Relaxed structures from a DFT study of an O vacancy in amorphous In-Ga-Zn oxide (In:Ga:Zn = 1:3:2)

They can include metastable forms and reference structures, such as a clean host or a free molecule. Learned potentials proposed many of the starting structures, and made any amorphous part.

A periodic cell (Ga36In12O95Zn24, charge +2), relaxed in r2SCAN:
167
Lattice="12.9295 0 0 0 12.9295 0 0 0 12.9295" pbc="T T T"
Ga 4.022 6.604 0.037
Ga 1.036 7.732 0.084
O 1.769 11.451 0.132
O 6.753 1.891 0.481
O 2.075 2.053 0.564
Ga 3.871 1.98 0.681
O 5.5 7.543 0.66
O 4.651 10.467 0.796
In 8.32 3.361 0.925
O 0.391 6.228 0.888
O 4.241 0.178 0.974
O 6.177 4.963 1.018
Ga 7.25 6.528 1.147
In 11.294 6.141 1.319
O 3.261 5.625 1.393
Ga 10.998 9.747 1.416
O 1.536 8.741 1.601
Ga 1.33 10.598 1.72
O 7.231 12.147 1.701
O 10.322 12.534 1.657
O 0.301 0.589 1.75
O 8.708 5.155 1.924
O 12.411 10.787 2.032
Ga 6.824 1.017 2.101
Ga 4.717 4.773 2.135
O 10.773 7.994 2.106
O 9.259 9.978 2.098
Ga 1.313 2.025 2.248
O 4.361 2.975 2.178
Zn 1.446 5.212 2.163
In 4.936 11.685 2.542
Ga 8.887 11.703 2.473
O 8.324 1.981 2.567
O 7.42 7.686 2.576
Ga 11.908 12.672 2.652
O 0.617 3.596 2.752
O 2.661 11.385 2.82
Ga 9.092 8.327 3.115
O 11.25 5.188 3.154
Ga 2.184 8.029 3.241
O 5.615 0.686 3.483
Zn 5.682 7.626 3.509
O 3.948 8.373 3.538
O 5.196 5.657 3.637
O 11.217 1.304 3.706
O 2.297 1.365 3.74
Ga 9.316 5.023 3.669
Zn 11.903 3.368 3.792
O 1.539 6.394 3.81
Zn 4.084 2.04 3.881
Ga 9.377 1.498 4.041
Ga 1.849 12.519 4.035
O 9.087 12.434 4.131
O 9.489 6.8 4.319
O 5.454 10.691 4.263
O 0.007 12.401 4.297
O 1.598 9.365 4.378
O 9.844 3.439 4.518
Zn 11.522 6.522 4.56
O 8.935 9.397 4.681
In 3.586 9.97 4.958
Zn 6.997 9.867 5.139
In 5.851 4.59 5.203
O 7.889 4.912 5.239
Zn 6.266 1.131 5.347
Ga 12.121 0.776 5.437
O 8.097 1.676 5.429
O 6.473 7.955 5.375
O 4.984 2.756 5.454
O 2.769 11.926 5.538
O 12.444 2.684 5.62
Ga 1.475 5.811 5.571
Zn 8.049 6.873 5.702
O 11.663 8.07 5.744
O 12.595 5.357 5.799
Zn 0.411 9.068 5.767
Ga 9.437 11.774 5.845
Ga 8.571 3.323 6.103
O 2.425 4.359 6.143
Ga 10.031 8.89 6.082
O 10.568 0.256 6.302
O 7.715 11.244 6.349
Zn 4.98 7.481 6.534
In 1.341 2.597 6.743
O 0.582 0.588 6.78
O 1.287 7.29 6.766
O 3.867 8.934 6.75
O 10.475 10.519 6.761
Ga 11.64 3.97 6.851
O 5.288 5.645 6.905
Ga 1.542 11.948 6.932
O 0.533 10.447 7.111
O 5.893 0.526 7.178
O 9.003 7.795 7.154
O 10.018 3.026 7.278
Zn 3.966 3.912 7.275
O 10.689 5.472 7.528
O 7.38 3.478 7.631
In 12.283 6.796 7.566
Zn 4.001 0.506 7.72
Ga 7.02 12.072 7.791
Zn 9.959 1.196 7.856
O 3.045 2.204 7.86
Zn 2.461 8.334 7.929
O 0.028 3.506 8.151
O 2.738 12.085 8.323
Zn 6.456 5.039 8.442
In 11.827 10.511 8.424
Zn 6.498 1.972 8.537
Zn 9.376 4.481 8.55
O 8.467 12.917 8.555
O 11.909 8.459 8.785
Ga 8.92 7.545 8.94
O 5.989 11.176 9.038
O 4.81 4.146 9.088
O 8.041 5.894 9.248
O 3.427 7.043 9.267
O 4.757 0.996 9.581
O 10.695 0.96 9.634
O 12.81 6.049 9.623
O 2.212 9.428 9.57
Ga 0.426 4.311 9.773
O 8.12 8.908 9.823
Ga 2.019 11.267 9.83
Ga 3.68 5.37 9.933
O 0.191 11.572 9.871
O 10.448 10.908 9.954
Ga 9.498 12.465 10.048
In 3.147 2.265 10.128
O 2.249 4.186 10.084
Zn 6.428 9.594 10.062
Ga 4.987 12.201 10.175
In 12.655 0.924 10.251
O 7.16 1.906 10.326
O 9.928 3.947 10.317
Ga 12.02 7.544 10.411
O 10.119 7.32 10.461
Ga 3.306 8.372 10.568
O 1.708 0.906 10.768
Zn 8.777 2.507 10.966
O 12.651 3.079 10.989
O 3.48 11.537 10.98
O 4.952 8.987 11.091
In 8.979 5.665 11.325
O 4.558 5.578 11.539
Zn 11.808 11.049 11.461
Ga 6.102 1.425 11.711
In 9.04 8.928 11.744
Ga 11.121 3.617 11.758
O 12.781 8.372 11.81
O 5.87 12.539 11.755
O 8.908 12.754 11.754
O 4.571 2.547 11.94
O 7.726 4.104 11.954
Zn 5.819 4.268 12.081
O 12.102 12.916 12.074
O 2.702 7.635 12.173
O 7.245 9.933 12.275
O 10.752 5.233 12.522
O 10.648 9.93 12.563
Zn 7.469 11.818 12.633
O 9.972 2.437 12.674
O 8.301 7.122 12.66
Zn 1.021 0.398 12.81
Ga 5.639 9.201 12.831
Ga 3.589 11.704 12.828
Zn 10.4 0.493 12.882

A periodic cell (Ga36In12O95Zn24, charge +2), relaxed in HSE06:
167
Lattice="12.9295 0 0 0 12.9295 0 0 0 12.9295" pbc="T T T"
Ga 4.032 6.612 0.056
Ga 1.047 7.725 0.088
O 1.773 11.45 0.136
O 6.755 1.89 0.478
O 2.075 2.039 0.566
Ga 3.867 1.973 0.677
O 5.503 7.561 0.662
O 4.659 10.478 0.793
In 8.325 3.346 0.931
O 0.401 6.226 0.894
O 4.244 0.174 0.965
O 6.146 4.99 1.014
Ga 7.248 6.522 1.148
In 11.319 6.147 1.317
O 3.265 5.64 1.411
Ga 10.997 9.741 1.406
O 1.537 8.735 1.607
O 0.28 0.604 1.74
Ga 1.327 10.589 1.714
O 7.255 12.142 1.689
O 10.329 12.535 1.661
O 8.661 5.125 1.936
O 12.41 10.778 2.02
Ga 6.831 0.998 2.085
Ga 4.712 4.774 2.144
O 10.761 7.986 2.083
O 9.28 9.982 2.119
Ga 1.311 2.019 2.244
O 4.354 2.98 2.16
Zn 1.45 5.209 2.174
In 4.917 11.68 2.542
Ga 8.898 11.705 2.476
O 8.328 1.961 2.556
O 7.427 7.681 2.57
Ga 11.91 12.673 2.649
O 0.62 3.587 2.75
O 2.651 11.38 2.81
O 11.237 5.189 3.138
Ga 9.094 8.324 3.112
Ga 2.189 8.027 3.247
O 5.622 0.665 3.461
Zn 5.685 7.61 3.511
O 5.209 5.637 3.647
O 3.948 8.362 3.554
O 2.307 1.345 3.713
O 11.216 1.305 3.711
Ga 9.308 5.02 3.657
Zn 4.094 2.025 3.849
Zn 11.904 3.371 3.79
O 1.548 6.395 3.82
Ga 9.378 1.499 4.034
Ga 1.849 12.51 4.031
O 9.097 12.43 4.134
O 9.488 6.79 4.309
O 5.438 10.684 4.252
O 0.007 12.409 4.282
O 1.607 9.354 4.388
O 9.834 3.442 4.503
Zn 11.503 6.515 4.569
O 8.932 9.375 4.686
In 3.588 9.955 4.966
Zn 6.995 9.877 5.138
In 5.855 4.573 5.208
O 7.883 4.91 5.243
Zn 6.274 1.139 5.341
Ga 12.127 0.785 5.426
O 8.107 1.68 5.422
O 5.003 2.743 5.408
O 6.479 7.958 5.373
O 2.76 11.901 5.526
O 12.447 2.692 5.625
Ga 1.46 5.816 5.575
Zn 8.057 6.879 5.696
O 12.584 5.364 5.795
O 11.657 8.072 5.752
Zn 0.403 9.079 5.768
Ga 9.447 11.778 5.848
Ga 8.575 3.327 6.095
Ga 10.027 8.892 6.09
O 2.404 4.367 6.154
O 10.587 0.25 6.301
O 7.726 11.249 6.354
Zn 4.995 7.474 6.517
O 0.611 0.601 6.739
O 3.865 8.914 6.744
In 1.338 2.606 6.753
O 1.275 7.284 6.778
O 10.475 10.518 6.761
Ga 11.648 3.978 6.855
O 5.282 5.629 6.892
Ga 1.546 11.952 6.924
O 0.516 10.468 7.103
O 5.897 0.525 7.18
O 9.009 7.792 7.165
O 10.02 3.044 7.27
Zn 3.931 3.966 7.31
O 10.711 5.477 7.543
O 7.382 3.475 7.62
In 12.281 6.807 7.574
Zn 4.001 0.53 7.731
Zn 9.975 1.206 7.841
Ga 7.024 12.077 7.789
O 3.042 2.227 7.865
Zn 2.476 8.311 7.94
O 0.035 3.515 8.15
O 2.734 12.093 8.316
Zn 6.457 5.026 8.441
In 11.832 10.504 8.423
Zn 6.536 1.957 8.53
O 8.461 0.011 8.555
Zn 9.396 4.49 8.559
O 11.915 8.459 8.796
Ga 8.917 7.536 8.948
O 5.997 11.188 9.042
O 4.799 4.18 9.1
O 8.045 5.888 9.254
O 3.417 7.041 9.295
O 4.742 0.997 9.589
O 10.723 0.952 9.607
O 12.81 6.049 9.625
O 2.228 9.43 9.572
Ga 0.426 4.313 9.777
O 8.118 8.888 9.842
Ga 2.021 11.263 9.818
O 10.456 10.929 9.929
O 0.197 11.569 9.863
Ga 3.67 5.375 9.967
Ga 9.509 12.483 10.031
In 3.14 2.265 10.128
O 2.248 4.181 10.092
Zn 6.432 9.6 10.057
Ga 4.982 12.205 10.175
In 12.654 0.92 10.261
O 7.145 1.928 10.334
O 9.914 3.953 10.335
Ga 12.017 7.535 10.416
O 10.117 7.309 10.465
Ga 3.309 8.378 10.582
O 1.694 0.932 10.756
Zn 8.752 2.53 10.994
O 12.631 3.09 10.983
O 3.473 11.552 10.978
O 4.953 9.001 11.092
In 8.978 5.663 11.335
Zn 11.787 11.053 11.449
O 4.548 5.58 11.562
Ga 6.092 1.426 11.71
O 5.878 12.543 11.743
O 8.92 12.756 11.736
Ga 11.113 3.624 11.766
O 12.78 8.339 11.821
In 9.026 8.908 11.756
O 4.566 2.541 11.942
O 7.726 4.116 11.981
Zn 5.81 4.265 12.098
O 12.095 12.914 12.065
O 2.713 7.643 12.187
O 7.25 9.931 12.276
O 10.741 5.229 12.546
O 10.637 9.909 12.554
Zn 7.478 11.819 12.618
O 9.97 2.442 12.682
O 8.294 7.112 12.658
Zn 1.014 0.391 12.812
Ga 5.642 9.211 12.828
Ga 3.586 11.702 12.826
Zn 10.397 0.495 12.883

A periodic cell (Ga36In12O95Zn24, charge +2), relaxed in r2SCAN:
167
Lattice="12.9295 0 0 0 12.9295 0 0 0 12.9295" pbc="T T T"
O 1.745 11.473 0.134
Ga 1.049 7.687 0.175
O 6.739 1.917 0.499
O 2.117 1.993 0.485
O 5.492 7.551 0.476
Ga 3.917 1.975 0.636
O 4.644 10.45 0.748
In 8.283 3.424 0.901
O 6.363 4.968 0.877
O 4.286 0.175 0.958
Ga 7.177 6.705 0.956
O 0.435 6.245 1.102
O 3.384 5.567 1.306
In 11.306 6.073 1.41
Ga 10.99 9.726 1.391
O 1.572 8.755 1.63
O 0.178 0.728 1.673
Ga 1.326 10.596 1.721
O 7.233 12.193 1.75
O 10.291 12.621 1.717
O 9.095 5.131 1.774
Ga 4.887 4.745 1.981
O 12.402 10.812 2.004
Ga 6.814 1.067 2.13
O 4.418 2.981 2.121
O 10.744 7.968 2.096
Ga 1.35 2.04 2.159
O 9.319 10.034 2.176
Zn 1.612 5.251 2.276
O 7.439 7.716 2.468
In 4.98 11.677 2.488
Ga 8.886 11.744 2.534
O 8.265 2.08 2.62
Ga 11.903 12.687 2.603
O 0.711 3.62 2.7
O 2.638 11.433 2.797
Ga 9.09 8.322 3.083
Ga 2.277 8.056 3.242
O 11.367 5.146 3.366
O 5.554 5.652 3.389
O 5.59 0.745 3.502
Ga 9.437 5.021 3.545
Zn 5.71 7.67 3.455
O 4.024 8.51 3.455
O 2.306 1.39 3.663
O 11.104 1.504 3.79
Zn 4.085 2.088 3.848
Zn 12.064 3.324 3.757
O 1.875 6.372 3.924
Ga 1.834 12.566 4.013
Ga 9.252 1.629 4.146
O 9.055 12.51 4.186
O 12.884 12.512 4.232
O 9.359 6.707 4.302
O 5.478 10.814 4.268
O 1.646 9.386 4.362
O 9.349 3.635 4.682
O 8.96 9.336 4.685
Zn 11.358 6.425 4.84
In 3.62 10.048 4.95
Zn 7.014 9.899 5.064
In 5.457 4.892 5.225
O 6.439 8.04 5.28
Ga 12.034 0.811 5.426
Zn 6.199 1.125 5.355
O 4.91 2.885 5.459
O 2.711 11.986 5.529
O 8.014 1.695 5.592
O 12.416 2.734 5.654
Ga 2.344 6.037 5.716
Zn 7.963 6.933 5.692
Zn 0.418 9.058 5.689
O 11.696 8.07 5.78
Ga 9.43 11.788 5.869
O 7.298 5.127 6.146
O 4.15 6.193 6.123
Ga 10.041 8.876 6.113
Ga 8.242 3.439 6.24
O 2.244 4.264 6.253
O 10.515 0.302 6.359
O 7.74 11.177 6.357
O 11.65 5.439 6.516
O 0.492 0.557 6.749
O 1.403 7.319 6.74
In 1.288 2.511 6.846
Zn 5.13 7.809 6.756
O 3.858 9.228 6.826
O 10.478 10.522 6.76
Ga 1.478 11.919 6.915
Ga 11.572 3.718 7.007
O 5.822 0.424 7.124
O 9.16 7.619 7.12
O 0.496 10.405 7.076
Zn 3.909 3.645 7.165
O 9.872 3.158 7.356
Zn 3.987 0.362 7.733
In 12.514 6.874 7.674
Zn 9.736 1.232 7.841
Ga 6.933 11.956 7.757
O 3.012 2.067 7.93
O 7.337 3.301 7.939
Zn 2.445 8.579 7.942
O 6.343 7.428 8.245
O 12.842 3.261 8.313
Zn 6.49 5.317 8.289
O 2.632 12.088 8.318
In 11.809 10.467 8.443
O 4.791 4.496 8.646
O 8.304 12.912 8.582
Zn 6.481 1.742 8.657
Ga 8.249 7.544 8.698
Zn 8.929 4.021 8.866
O 12.138 8.464 8.892
O 5.893 11.018 8.944
O 8.185 5.774 9.303
O 3.178 7.121 9.303
Zn 6.09 9.067 9.475
O 4.804 0.879 9.581
O 10.554 0.995 9.613
O 12.726 5.941 9.633
O 2.132 9.575 9.641
Ga 0.447 4.234 9.838
Ga 3.643 5.427 9.755
O 8 8.966 9.781
O 0.085 11.623 9.835
O 10.37 10.904 9.931
Ga 1.948 11.437 9.908
O 2.301 4.108 9.988
Ga 9.41 12.452 10.037
In 12.549 0.942 10.194
In 3.127 2.122 10.171
Ga 5.067 12.047 10.199
O 7.211 1.915 10.427
O 10.092 3.873 10.351
Ga 12.018 7.513 10.515
O 10.194 7.424 10.582
Ga 3.165 8.444 10.609
O 1.641 0.764 10.684
O 4.882 9.04 10.989
O 3.475 11.617 11.002
Zn 8.89 2.392 11.066
O 12.74 3.006 11.094
In 9.2 5.713 11.293
O 4.58 5.507 11.379
Zn 11.735 11.08 11.444
In 9.039 8.952 11.6
Ga 6.125 1.361 11.747
O 5.954 12.467 11.748
O 8.912 12.786 11.773
O 4.578 2.484 11.869
Ga 11.207 3.585 11.856
O 7.881 4.12 11.867
Zn 6.003 4.36 11.859
O 12.835 8.326 11.889
O 12.059 0.013 12.037
O 2.682 7.593 12.191
O 10.998 5.273 12.486
O 7.361 9.88 12.515
O 8.323 7.123 12.553
O 10.631 9.963 12.554
Ga 5.661 9.256 12.679
Zn 7.535 11.759 12.671
Zn 0.968 0.388 12.766
O 10.023 2.447 12.767
Ga 4.045 6.542 12.824
Ga 3.568 11.708 12.841
Zn 10.402 0.5 12.915

A periodic cell (Ga36In12O95Zn24, charge +2), relaxed in HSE06:
167
Lattice="12.9295 0 0 0 12.9295 0 0 0 12.9295" pbc="T T T"
O 1.758 11.467 0.137
Ga 1.055 7.685 0.169
O 6.739 1.917 0.506
O 2.118 1.989 0.502
O 5.489 7.55 0.477
Ga 3.911 1.968 0.646
O 4.656 10.458 0.743
In 8.29 3.416 0.918
O 6.341 4.974 0.887
O 4.285 0.167 0.954
Ga 7.17 6.696 0.962
O 0.422 6.254 1.097
O 3.379 5.562 1.304
In 11.306 6.078 1.412
Ga 10.982 9.718 1.387
O 1.576 8.745 1.629
O 0.179 0.722 1.671
Ga 1.335 10.584 1.711
O 7.248 12.196 1.747
O 10.305 12.613 1.722
O 9.062 5.123 1.785
Ga 4.874 4.743 1.988
O 12.409 10.79 1.991
Ga 6.819 1.059 2.132
O 4.412 2.981 2.121
O 10.726 7.963 2.083
Ga 1.344 2.032 2.165
O 9.33 10.04 2.192
Zn 1.597 5.25 2.268
O 7.438 7.715 2.463
In 4.967 11.678 2.485
Ga 8.894 11.751 2.538
O 8.265 2.073 2.618
Ga 11.923 12.651 2.581
O 0.708 3.612 2.696
O 2.628 11.429 2.792
Ga 9.081 8.325 3.084
Ga 2.277 8.055 3.246
O 11.355 5.157 3.356
O 5.537 5.646 3.394
O 5.595 0.741 3.5
Ga 9.43 5.031 3.544
Zn 5.705 7.665 3.459
O 4.017 8.507 3.461
O 2.308 1.375 3.654
O 11.097 1.526 3.799
Zn 4.086 2.081 3.841
Zn 12.057 3.334 3.75
O 1.88 6.371 3.92
Ga 1.829 12.559 4.009
Ga 9.252 1.637 4.146
O 5.459 10.808 4.25
O 9.058 12.514 4.186
O 12.878 12.514 4.216
O 9.355 6.712 4.3
O 1.65 9.374 4.369
O 9.335 3.648 4.676
O 8.954 9.333 4.687
Zn 11.341 6.435 4.846
In 3.617 10.037 4.95
Zn 7.007 9.916 5.071
In 5.466 4.883 5.218
O 6.443 8.049 5.274
Ga 12.033 0.826 5.404
Zn 6.202 1.14 5.363
O 4.908 2.895 5.452
O 2.697 11.963 5.517
O 8.016 1.71 5.586
O 12.42 2.749 5.651
Ga 2.347 6.025 5.705
Zn 7.963 6.939 5.692
Zn 0.402 9.089 5.686
O 11.691 8.086 5.775
Ga 9.432 11.797 5.869
O 7.292 5.126 6.136
O 4.153 6.164 6.117
Ga 10.037 8.885 6.113
Ga 8.25 3.446 6.24
O 2.238 4.255 6.237
O 10.526 0.304 6.347
O 7.737 11.204 6.357
O 11.642 5.463 6.524
O 0.511 0.576 6.704
O 1.406 7.297 6.741
Zn 5.142 7.788 6.742
In 1.282 2.521 6.847
O 3.869 9.209 6.809
O 10.464 10.527 6.766
Ga 1.473 11.933 6.906
Ga 11.582 3.739 6.992
O 5.826 0.441 7.142
O 9.149 7.636 7.119
O 0.462 10.442 7.063
Zn 3.893 3.653 7.166
O 9.888 3.173 7.348
In 12.524 6.881 7.673
Zn 3.982 0.38 7.751
Zn 9.77 1.24 7.835
Ga 6.946 11.981 7.766
O 2.997 2.077 7.936
O 7.361 3.316 7.941
Zn 2.49 8.517 7.935
O 6.348 7.436 8.247
O 12.856 3.304 8.291
Zn 6.498 5.314 8.293
O 2.623 12.091 8.31
In 11.807 10.467 8.441
O 8.319 0.003 8.586
O 4.793 4.497 8.642
Zn 6.491 1.763 8.666
Ga 8.239 7.547 8.693
Zn 8.963 4.058 8.846
O 12.113 8.461 8.881
O 5.91 11.042 8.954
O 8.196 5.787 9.31
O 3.195 7.098 9.314
Zn 6.113 9.088 9.489
O 4.785 0.889 9.592
O 10.605 0.972 9.585
O 12.734 5.95 9.627
O 2.16 9.538 9.621
Ga 0.45 4.241 9.834
Ga 3.654 5.407 9.768
O 8.02 8.954 9.795
O 0.11 11.603 9.841
O 10.393 10.924 9.917
Ga 1.96 11.379 9.879
O 2.303 4.105 9.998
Ga 9.434 12.466 10.03
In 12.561 0.92 10.22
In 3.114 2.125 10.177
Ga 5.058 12.061 10.198
O 7.185 1.928 10.445
O 10.064 3.87 10.372
Ga 12.021 7.516 10.509
O 10.207 7.409 10.63
Ga 3.183 8.42 10.611
O 1.632 0.805 10.705
O 4.889 9.033 10.992
O 3.468 11.612 10.99
Zn 8.847 2.43 11.1
O 12.717 3.018 11.075
In 9.194 5.709 11.309
O 4.58 5.498 11.389
Zn 11.734 11.065 11.442
In 9.031 8.925 11.619
O 5.944 12.47 11.747
Ga 6.111 1.358 11.762
O 8.918 12.779 11.759
O 4.57 2.477 11.883
Ga 11.195 3.579 11.858
O 7.876 4.13 11.902
Zn 5.988 4.337 11.894
O 12.861 8.322 11.869
O 12.057 12.925 12.043
O 2.691 7.588 12.194
O 10.971 5.248 12.519
O 7.36 9.875 12.508
O 8.303 7.111 12.551
O 10.625 9.938 12.552
Ga 5.663 9.25 12.683
Zn 7.532 11.755 12.658
Zn 0.976 0.381 12.769
O 10.017 2.443 12.773
Ga 4.048 6.535 12.829
Ga 3.574 11.701 12.831
Zn 10.396 0.497 12.915

A periodic cell (Ga36In12O95Zn24, charge +2), relaxed in r2SCAN:
167
Lattice="12.9295 0 0 0 12.9295 0 0 0 12.9295" pbc="T T T"
O 1.787 11.473 0.125
Ga 1.113 7.72 0.152
O 6.776 1.944 0.483
O 2.087 2.04 0.532
Ga 3.886 1.996 0.643
O 5.548 7.543 0.587
O 4.715 10.493 0.764
O 6.283 4.971 0.9
O 4.284 0.198 0.951
In 8.332 3.416 0.989
O 0.462 6.28 1.065
Ga 7.305 6.582 1.106
O 3.327 5.564 1.264
Ga 11.006 9.745 1.41
In 11.362 6.129 1.464
O 1.614 8.775 1.622
O 0.239 0.671 1.703
Ga 1.348 10.617 1.717
O 7.247 12.188 1.672
O 10.32 12.555 1.677
Ga 4.813 4.763 1.991
O 8.772 5.198 1.969
O 12.428 10.807 2.013
Ga 6.82 1.054 2.091
O 4.395 2.987 2.135
O 10.786 8.006 2.139
O 9.294 10.01 2.141
Ga 1.308 2.064 2.207
Zn 1.579 5.235 2.264
O 7.476 7.774 2.502
In 4.956 11.711 2.517
Ga 8.881 11.727 2.476
O 8.294 2.019 2.628
Ga 11.915 12.687 2.626
O 0.614 3.634 2.726
O 2.668 11.445 2.797
Ga 2.313 8.072 3.232
Ga 9.123 8.355 3.151
O 11.271 5.189 3.335
O 5.375 5.737 3.39
Zn 5.727 7.716 3.41
O 4.049 8.567 3.43
O 5.605 0.756 3.478
O 2.294 1.411 3.706
O 11.179 1.352 3.727
Ga 9.265 5.056 3.731
Zn 11.91 3.345 3.782
Zn 4.081 2.102 3.853
O 1.92 6.379 3.899
Ga 1.867 12.565 4.023
Ga 9.33 1.512 4.106
O 9.042 12.448 4.144
O 5.502 10.858 4.289
O 0.01 12.431 4.255
O 9.411 6.815 4.375
O 1.69 9.389 4.375
O 9.719 3.481 4.615
O 9.053 9.456 4.736
Zn 11.385 6.432 4.812
In 3.665 10.044 4.966
Zn 7.025 9.927 5.095
In 5.617 4.861 5.163
O 6.47 8.077 5.23
Zn 6.233 1.183 5.323
O 7.679 4.945 5.314
Ga 12.083 0.741 5.415
O 4.946 2.899 5.443
O 8.074 1.673 5.534
O 2.766 11.991 5.54
O 12.406 2.67 5.639
Ga 2.399 6.004 5.675
Zn 0.459 9.071 5.696
Zn 7.927 6.923 5.791
O 11.765 8.054 5.79
Ga 9.463 11.662 5.797
Ga 8.423 3.39 6.11
Ga 10.093 8.822 6.147
O 2.209 4.247 6.199
O 4.22 6.011 6.179
O 10.52 0.231 6.264
O 7.755 11.198 6.388
O 11.673 5.417 6.488
O 1.467 7.271 6.734
Zn 5.167 7.72 6.718
O 0.511 0.525 6.773
In 1.29 2.492 6.804
O 3.929 9.141 6.804
O 10.509 10.477 6.808
Ga 1.53 11.911 6.924
Ga 11.602 3.697 6.981
O 5.865 0.519 7.127
Zn 3.89 3.73 7.118
O 0.55 10.398 7.097
O 9.271 7.534 7.152
O 9.902 3.131 7.376
In 12.548 6.855 7.645
Zn 3.999 0.429 7.692
O 7.337 3.474 7.732
O 6.625 6.885 7.693
Zn 9.841 1.17 7.777
Ga 7.003 12.078 7.755
O 3.009 2.104 7.883
Zn 2.515 8.503 7.924
O 12.866 3.264 8.299
O 2.703 12.089 8.321
Zn 6.433 5.137 8.465
In 11.852 10.458 8.458
O 8.376 0.059 8.596
Zn 6.453 1.92 8.577
Ga 8.197 7.387 8.629
O 4.748 4.303 8.784
Zn 8.972 4.017 8.863
O 12.165 8.447 8.873
O 5.993 11.184 9.018
O 3.316 7.092 9.275
O 8.183 5.703 9.45
O 10.712 0.916 9.504
O 4.799 1.006 9.54
O 12.743 5.946 9.624
O 2.23 9.518 9.606
O 8.068 8.793 9.737
Ga 0.421 4.23 9.84
Ga 3.65 5.396 9.817
Ga 2.016 11.356 9.88
O 0.164 11.57 9.867
O 2.267 4.148 10.035
Zn 6.429 9.591 10.033
O 10.405 10.881 9.961
Ga 9.511 12.472 10.013
In 3.137 2.207 10.14
In 12.639 0.929 10.194
Ga 5.043 12.22 10.182
O 7.157 2.12 10.357
O 10.082 3.819 10.399
Ga 12.094 7.532 10.505
Ga 3.28 8.411 10.585
O 1.702 0.823 10.71
O 10.293 7.376 10.708
O 3.519 11.615 10.989
O 12.735 3.015 11.11
O 4.943 9.024 11.078
Zn 8.841 2.392 11.152
O 4.637 5.55 11.394
In 9.219 5.698 11.37
Zn 11.816 11.049 11.462
In 9.117 8.896 11.615
Ga 6.126 1.489 11.715
O 5.965 12.599 11.718
O 8.921 12.9 11.704
O 4.555 2.538 11.892
Ga 11.204 3.541 11.904
Zn 6.037 4.395 11.92
O 12.924 8.387 11.851
O 12.102 0.002 12.032
O 7.917 4.125 11.983
O 2.746 7.602 12.174
O 7.306 9.956 12.18
O 8.334 7.133 12.623
O 10.656 9.971 12.567
Zn 7.533 11.834 12.595
O 10.892 5.162 12.667
Zn 1.009 0.405 12.784
O 10.031 2.409 12.826
Ga 5.699 9.22 12.788
Ga 3.607 11.717 12.833
Zn 10.443 0.476 12.905
Ga 4.105 6.566 12.859
